Relaxed structures from a DFT study of Mo(PhEt)2 adsorbed on Mo(110)

They can include metastable forms and reference structures, such as a clean host or a free molecule. Learned potentials proposed many of the starting structures, and made any amorphous part.

A slab (C16H20Mo101), relaxed in rev-vdW-DF2 with the first 50 atoms held:
137
Lattice="13.6343 0 0 -4.5448 12.8545 0 0 0 27.5" pbc="T T F"
Mo 0 0 6
Mo 2.727 0 6
Mo 5.454 0 6
Mo 8.181 0 6
Mo 10.907 0 6
Mo -0.909 2.571 6
Mo 1.818 2.571 6
Mo 4.545 2.571 6
Mo 7.272 2.571 6
Mo 9.998 2.571 6
Mo -1.818 5.142 6
Mo 0.909 5.142 6
Mo 3.636 5.142 6
Mo 6.363 5.142 6
Mo 9.089 5.142 6
Mo -2.727 7.713 6
Mo 0 7.713 6
Mo 2.727 7.713 6
Mo 5.454 7.713 6
Mo 8.181 7.713 6
Mo -3.636 10.284 6
Mo -0.909 10.284 6
Mo 1.818 10.284 6
Mo 4.545 10.284 6
Mo 7.272 10.284 6
Mo 0.909 1.286 8.226
Mo 3.636 1.286 8.226
Mo 6.363 1.286 8.226
Mo 9.089 1.286 8.226
Mo 11.816 1.286 8.226
Mo 0 3.856 8.226
Mo 2.727 3.856 8.226
Mo 5.454 3.856 8.226
Mo 8.181 3.856 8.226
Mo 10.907 3.856 8.226
Mo -0.909 6.427 8.226
Mo 1.818 6.427 8.226
Mo 4.545 6.427 8.226
Mo 7.272 6.427 8.226
Mo 9.999 6.427 8.226
Mo -1.818 8.998 8.226
Mo 0.909 8.998 8.226
Mo 3.636 8.998 8.226
Mo 6.363 8.998 8.226
Mo 9.089 8.998 8.226
Mo -2.727 11.569 8.226
Mo 0 11.569 8.226
Mo 2.727 11.569 8.226
Mo 5.454 11.569 8.226
Mo 8.181 11.569 8.226
Mo 1.81 2.575 10.445
Mo 7.279 2.577 10.442
Mo 3.631 5.14 10.45
Mo 5.458 7.711 10.448
Mo -0.911 10.277 10.444
Mo -0.001 0.004 10.452
Mo 8.17 0.007 10.468
Mo 4.553 2.563 10.461
Mo 9.999 2.562 10.464
Mo 12.724 2.569 10.455
Mo -1.819 5.142 10.459
Mo 0.909 5.143 10.456
Mo 6.359 5.14 10.456
Mo 9.089 5.139 10.46
Mo -2.724 7.716 10.461
Mo 0.008 7.716 10.464
Mo 2.735 7.712 10.453
Mo 8.183 7.711 10.457
Mo -3.635 10.287 10.457
Mo 1.807 10.292 10.469
Mo 4.533 10.291 10.459
Mo 7.274 10.281 10.451
Mo -1.807 12.848 10.463
Mo 6.365 12.848 10.458
Mo 0.915 12.852 10.458
Mo 0.896 1.287 12.603
Mo 3.565 1.331 12.591
Mo 9.117 1.29 12.577
Mo 11.828 1.282 12.606
Mo -0.002 3.856 12.601
Mo 2.719 3.866 12.602
Mo 5.448 3.884 12.57
Mo 8.186 3.875 12.582
Mo 10.911 3.86 12.597
Mo -0.913 6.422 12.598
Mo 1.824 6.413 12.602
Mo 4.548 6.425 12.598
Mo 7.276 6.431 12.599
Mo 10 6.429 12.61
Mo -1.825 8.992 12.588
Mo 0.911 8.966 12.572
Mo 3.649 8.971 12.583
Mo 6.378 8.985 12.591
Mo 9.09 8.992 12.599
Mo 5.479 11.548 12.592
Mo -2.752 11.562 12.57
Mo 8.18 11.564 12.602
Mo 6.363 1.278 12.658
Mo 2.778 11.528 12.704
Mo 0.028 11.581 12.667
C 4.796 0.472 14.512
H 3.874 1.069 14.752
C 6.063 1.163 14.896
C 0.162 11.886 14.903
C 7.281 0.373 14.975
C 1.394 11.115 15.015
H 4.778 11.165 15.002
H 6.082 2.239 15.097
H -0.806 11.415 15.114
C 2.695 11.773 15.13
H 8.22 0.881 15.228
H 3.468 9.004 15.254
H 1.319 10.051 15.257
C 3.931 11.094 15.722
C 3.748 9.639 16.119
H 2.206 0.306 16.151
H 4.687 9.232 16.519
H 4.249 11.684 16.599
Mo 1.198 12.727 16.679
H 1.015 1.403 16.867
H 2.962 9.521 16.881
C 1.859 0.739 17.103
H 3.232 2.405 17.208
H -3.077 12.773 17.722
C 2.966 1.519 17.81
C 4.236 0.752 18.105
H 5.48 2.543 18.12
H -1.21 11.611 18.176
C 5.47 1.461 18.275
C -0.291 12.185 18.304
C 6.684 0.787 18.548
H 7.617 1.348 18.621
C 0.913 11.498 18.591
C 2.147 12.214 18.643
H 0.905 10.412 18.691
H 2.571 1.915 18.765
H 3.083 11.681 18.811

A slab (C16H20Mo101), relaxed in rev-vdW-DF2 with the first 50 atoms held:
137
Lattice="13.6343 0 0 -4.5448 12.8545 0 0 0 27.5" pbc="T T F"
Mo 0 0 6
Mo 2.727 0 6
Mo 5.454 0 6
Mo 8.181 0 6
Mo 10.907 0 6
Mo -0.909 2.571 6
Mo 1.818 2.571 6
Mo 4.545 2.571 6
Mo 7.272 2.571 6
Mo 9.998 2.571 6
Mo -1.818 5.142 6
Mo 0.909 5.142 6
Mo 3.636 5.142 6
Mo 6.363 5.142 6
Mo 9.089 5.142 6
Mo -2.727 7.713 6
Mo 0 7.713 6
Mo 2.727 7.713 6
Mo 5.454 7.713 6
Mo 8.181 7.713 6
Mo -3.636 10.284 6
Mo -0.909 10.284 6
Mo 1.818 10.284 6
Mo 4.545 10.284 6
Mo 7.272 10.284 6
Mo 0.909 1.286 8.226
Mo 3.636 1.286 8.226
Mo 6.363 1.286 8.226
Mo 9.089 1.286 8.226
Mo 11.816 1.286 8.226
Mo 0 3.856 8.226
Mo 2.727 3.856 8.226
Mo 5.454 3.856 8.226
Mo 8.181 3.856 8.226
Mo 10.907 3.856 8.226
Mo -0.909 6.427 8.226
Mo 1.818 6.427 8.226
Mo 4.545 6.427 8.226
Mo 7.272 6.427 8.226
Mo 9.999 6.427 8.226
Mo -1.818 8.998 8.226
Mo 0.909 8.998 8.226
Mo 3.636 8.998 8.226
Mo 6.363 8.998 8.226
Mo 9.089 8.998 8.226
Mo -2.727 11.569 8.226
Mo 0 11.569 8.226
Mo 2.727 11.569 8.226
Mo 5.454 11.569 8.226
Mo 8.181 11.569 8.226
Mo 7.276 2.566 10.448
Mo 12.724 2.564 10.443
Mo 9.089 5.145 10.449
Mo 2.734 7.716 10.446
Mo 10.901 7.717 10.445
Mo 0.913 12.852 10.449
Mo 0.009 0.002 10.465
Mo 8.181 0 10.458
Mo 10.911 0.003 10.461
Mo 1.811 2.576 10.464
Mo 4.538 2.578 10.458
Mo 9.999 2.575 10.457
Mo -1.81 5.139 10.461
Mo 0.916 5.139 10.459
Mo 6.364 5.137 10.454
Mo 3.621 5.151 10.472
Mo 0.009 7.705 10.465
Mo 5.452 7.707 10.462
Mo 8.179 7.713 10.455
Mo -3.636 10.285 10.456
Mo -0.913 10.282 10.45
Mo 1.814 10.282 10.456
Mo 4.543 10.283 10.461
Mo 7.269 10.283 10.461
Mo -1.811 12.85 10.451
Mo 0.915 1.255 12.581
Mo 3.661 1.257 12.581
Mo 6.375 1.275 12.601
Mo 9.087 1.281 12.601
Mo 11.803 1.276 12.583
Mo 5.487 3.839 12.579
Mo 0.025 3.864 12.639
Mo 8.177 3.854 12.602
Mo 10.879 3.853 12.567
Mo 4.559 6.424 12.589
Mo 7.293 6.426 12.59
Mo 9.988 6.43 12.603
Mo -0.972 6.486 12.599
Mo -1.823 9.008 12.603
Mo 0.912 9.022 12.575
Mo 3.639 9.013 12.579
Mo 6.367 9.005 12.596
Mo 9.088 9 12.599
Mo -2.719 11.558 12.602
Mo 0.002 11.57 12.604
Mo 2.73 11.574 12.6
Mo 5.454 11.572 12.608
Mo 8.177 11.564 12.601
Mo 2.782 3.795 12.704
Mo 1.793 6.42 12.677
C 0.288 5.632 14.519
C 1.264 3.336 14.811
H -0.598 6.276 14.773
H 4.574 6.478 14.766
C 0.074 4.192 14.858
H -0.933 3.775 14.988
C 1.588 6.224 14.976
H 1.153 2.27 15.054
C 2.585 3.936 15.07
C 2.738 5.373 15.241
H 1.617 7.272 15.288
H 3.387 3.272 15.394
H 5.385 4.272 15.618
C 4.049 5.997 15.646
C 5.052 5.065 16.31
H 3.828 6.866 16.288
H 12.341 2.015 16.439
H 5.949 5.626 16.606
Mo 1.126 4.76 16.683
H 10.689 1.859 17.059
H 11.257 4.24 17.162
H 4.622 4.589 17.205
C 11.716 2.132 17.338
C 11.755 3.561 17.876
H -1.198 6.193 17.991
H 12.062 1.4 18.082
C -0.51 4.127 18.182
C -0.34 5.548 18.186
H 0.541 2.22 18.281
C 0.629 3.304 18.351
C 0.939 6.132 18.481
H 1.045 7.218 18.511
C 1.924 3.89 18.575
H 2.794 3.243 18.693
C 2.052 5.301 18.729
H 11.155 3.618 18.803
H 3.032 5.744 18.916

A slab (C16H20Mo101), relaxed in rev-vdW-DF2 with the first 50 atoms held:
137
Lattice="13.6343 0 0 -4.5448 12.8545 0 0 0 27.5" pbc="T T F"
Mo 0 0 6
Mo 2.727 0 6
Mo 5.454 0 6
Mo 8.181 0 6
Mo 10.907 0 6
Mo -0.909 2.571 6
Mo 1.818 2.571 6
Mo 4.545 2.571 6
Mo 7.272 2.571 6
Mo 9.998 2.571 6
Mo -1.818 5.142 6
Mo 0.909 5.142 6
Mo 3.636 5.142 6
Mo 6.363 5.142 6
Mo 9.089 5.142 6
Mo -2.727 7.713 6
Mo 0 7.713 6
Mo 2.727 7.713 6
Mo 5.454 7.713 6
Mo 8.181 7.713 6
Mo -3.636 10.284 6
Mo -0.909 10.284 6
Mo 1.818 10.284 6
Mo 4.545 10.284 6
Mo 7.272 10.284 6
Mo 0.909 1.286 8.226
Mo 3.636 1.286 8.226
Mo 6.363 1.286 8.226
Mo 9.089 1.286 8.226
Mo 11.816 1.286 8.226
Mo 0 3.856 8.226
Mo 2.727 3.856 8.226
Mo 5.454 3.856 8.226
Mo 8.181 3.856 8.226
Mo 10.907 3.856 8.226
Mo -0.909 6.427 8.226
Mo 1.818 6.427 8.226
Mo 4.545 6.427 8.226
Mo 7.272 6.427 8.226
Mo 9.999 6.427 8.226
Mo -1.818 8.998 8.226
Mo 0.909 8.998 8.226
Mo 3.636 8.998 8.226
Mo 6.363 8.998 8.226
Mo 9.089 8.998 8.226
Mo -2.727 11.569 8.226
Mo 0 11.569 8.226
Mo 2.727 11.569 8.226
Mo 5.454 11.569 8.226
Mo 8.181 11.569 8.226
Mo 1.822 2.575 10.447
Mo 9.992 2.577 10.443
Mo 0.005 7.711 10.449
Mo 1.821 10.28 10.449
Mo 7.268 10.281 10.446
Mo 2.717 0.007 10.464
Mo 8.182 0.002 10.453
Mo -0.904 2.566 10.461
Mo 4.543 2.561 10.466
Mo 7.269 2.571 10.455
Mo 0.905 5.14 10.459
Mo 3.635 5.139 10.462
Mo 6.363 5.141 10.46
Mo 9.089 5.143 10.454
Mo 11.813 5.143 10.45
Mo -2.72 7.709 10.452
Mo 2.729 7.714 10.46
Mo 5.457 7.715 10.463
Mo 8.19 7.716 10.463
Mo -0.917 10.288 10.453
Mo 4.547 10.289 10.46
Mo 9.985 10.29 10.467
Mo 0.914 12.85 10.45
Mo -4.537 12.853 10.46
Mo 6.376 12.85 10.465
Mo 3.662 1.287 12.58
Mo 6.373 1.282 12.601
Mo 9.078 1.294 12.596
Mo 11.75 1.33 12.59
Mo -0.005 3.881 12.574
Mo 2.73 3.868 12.586
Mo 5.457 3.861 12.6
Mo 8.178 3.857 12.601
Mo 10.901 3.868 12.598
Mo -0.906 6.429 12.604
Mo 1.821 6.431 12.6
Mo 4.545 6.424 12.607
Mo 7.272 6.417 12.596
Mo 10.006 6.417 12.604
Mo -1.794 8.966 12.579
Mo 0.919 8.991 12.601
Mo 3.628 8.993 12.595
Mo 6.357 8.985 12.575
Mo 9.103 8.976 12.578
Mo 0.037 11.558 12.576
Mo 2.726 11.566 12.601
Mo 5.435 11.571 12.596
Mo 0.899 1.271 12.662
Mo -2.667 11.532 12.688
Mo 8.185 11.588 12.672
C 12.895 0.444 14.605
C 1.767 0.206 14.81
H 5.964 11.573 14.773
C 0.582 1.06 14.909
H 12.03 1.105 14.856
C 9.327 11.021 14.932
C -2.961 11.607 14.962
C 8.135 11.867 14.97
H 2.747 0.621 15.075
H 0.672 2.123 15.149
H 6.955 9.261 15.184
H 9.245 9.957 15.181
H -2.099 10.976 15.201
C 6.786 11.413 15.527
C 6.725 9.971 16.003
H 6.5 12.097 16.345
H 5.717 9.732 16.367
Mo -4.059 12.542 16.683
H -2.29 9.395 16.825
H 7.447 9.785 16.813
H -0.822 11.399 17.527
H -0.769 8.954 17.626
C -1.736 9.453 17.775
H 2.905 0.773 18.159
C -1.52 10.899 18.221
C 1.916 0.331 18.297
H 0.887 2.248 18.282
C -2.763 11.754 18.332
C 0.772 1.167 18.378
C 13.105 0.601 18.503
H 12.224 1.243 18.519
H -2.294 8.872 18.523
C 9.569 11.198 18.529
H 9.438 10.116 18.554
C 8.422 12.036 18.571
H 7.43 11.59 18.658
H -1.011 10.9 19.203

A slab (C16H20Mo101), relaxed in rev-vdW-DF2 with the first 50 atoms held:
137
Lattice="13.6343 0 0 -4.5448 12.8545 0 0 0 27.5" pbc="T T F"
Mo 0 0 6
Mo 2.727 0 6
Mo 5.454 0 6
Mo 8.181 0 6
Mo 10.907 0 6
Mo -0.909 2.571 6
Mo 1.818 2.571 6
Mo 4.545 2.571 6
Mo 7.272 2.571 6
Mo 9.998 2.571 6
Mo -1.818 5.142 6
Mo 0.909 5.142 6
Mo 3.636 5.142 6
Mo 6.363 5.142 6
Mo 9.089 5.142 6
Mo -2.727 7.713 6
Mo 0 7.713 6
Mo 2.727 7.713 6
Mo 5.454 7.713 6
Mo 8.181 7.713 6
Mo -3.636 10.284 6
Mo -0.909 10.284 6
Mo 1.818 10.284 6
Mo 4.545 10.284 6
Mo 7.272 10.284 6
Mo 0.909 1.286 8.226
Mo 3.636 1.286 8.226
Mo 6.363 1.286 8.226
Mo 9.089 1.286 8.226
Mo 11.816 1.286 8.226
Mo 0 3.856 8.226
Mo 2.727 3.856 8.226
Mo 5.454 3.856 8.226
Mo 8.181 3.856 8.226
Mo 10.907 3.856 8.226
Mo -0.909 6.427 8.226
Mo 1.818 6.427 8.226
Mo 4.545 6.427 8.226
Mo 7.272 6.427 8.226
Mo 9.999 6.427 8.226
Mo -1.818 8.998 8.226
Mo 0.909 8.998 8.226
Mo 3.636 8.998 8.226
Mo 6.363 8.998 8.226
Mo 9.089 8.998 8.226
Mo -2.727 11.569 8.226
Mo 0 11.569 8.226
Mo 2.727 11.569 8.226
Mo 5.454 11.569 8.226
Mo 8.181 11.569 8.226
Mo 8.177 0.002 10.45
Mo 10.003 2.571 10.45
Mo -1.811 5.138 10.444
Mo 6.354 5.138 10.445
Mo 0 7.71 10.449
Mo -3.636 10.29 10.445
Mo 1.814 10.288 10.448
Mo 5.453 0 10.458
Mo 10.9 0.004 10.451
Mo -0.908 2.571 10.456
Mo 1.82 2.573 10.461
Mo 4.546 2.572 10.461
Mo 7.276 2.572 10.457
Mo 0.91 5.143 10.455
Mo 3.637 5.149 10.461
Mo 9.081 5.149 10.463
Mo 2.724 7.719 10.452
Mo 5.469 7.705 10.472
Mo 8.174 7.717 10.46
Mo 10.899 7.718 10.462
Mo -0.91 10.28 10.458
Mo 4.553 10.276 10.459
Mo 7.279 10.278 10.465
Mo -1.821 12.852 10.461
Mo 9.081 12.852 10.464
Mo 0.913 1.292 12.6
Mo 3.636 1.283 12.608
Mo 6.36 1.281 12.599
Mo 9.088 1.285 12.604
Mo 11.808 1.298 12.603
Mo 2.723 3.85 12.594
Mo 5.449 3.842 12.578
Mo 8.181 3.831 12.573
Mo 10.914 3.846 12.604
Mo 0.001 3.855 12.6
Mo -0.898 6.425 12.604
Mo 1.797 6.43 12.59
Mo 4.529 6.439 12.586
Mo 10.066 6.37 12.597
Mo -1.792 9.002 12.568
Mo 0.913 9.001 12.601
Mo 3.605 9.019 12.579
Mo 9.056 8.988 12.649
Mo -2.717 11.577 12.585
Mo 0.001 11.575 12.599
Mo 2.716 11.58 12.601
Mo 5.433 11.596 12.583
Mo 8.176 11.605 12.578
Mo 7.296 6.425 12.67
Mo 6.309 9.056 12.71
C 8.818 7.21 14.523
H 4.329 6.739 14.733
H 9.726 6.587 14.755
C 8.994 8.65 14.876
C 7.778 9.464 14.862
C 7.537 6.566 14.957
H 9.985 9.097 15.024
C 6.48 8.817 15.107
H 7.857 10.528 15.114
H 7.551 5.513 15.245
C 6.363 7.372 15.243
H 5.648 9.443 15.438
H 5.527 4.636 15.528
C 5.039 6.762 15.619
H 9.623 4.869 16.246
C 5.086 5.367 16.226
H 4.517 7.465 16.292
H 4.067 5.02 16.449
Mo 7.966 7.992 16.696
H 5.673 5.358 17.156
H 10.674 3.865 17.258
C 9.863 4.607 17.288
H 11.197 6.272 17.633
H 8.982 4.111 17.721
H -2.949 8.537 17.977
C 10.295 5.834 18.093
C 9.263 6.926 18.245
C 9.646 8.292 18.218
C 8.698 9.348 18.332
H 9.017 10.388 18.253
H 7.546 5.587 18.532
C 7.874 6.626 18.486
C 7.325 9.025 18.597
C 6.941 7.67 18.733
H 6.586 9.82 18.701
H 5.891 7.421 18.905
H 10.597 5.509 19.107
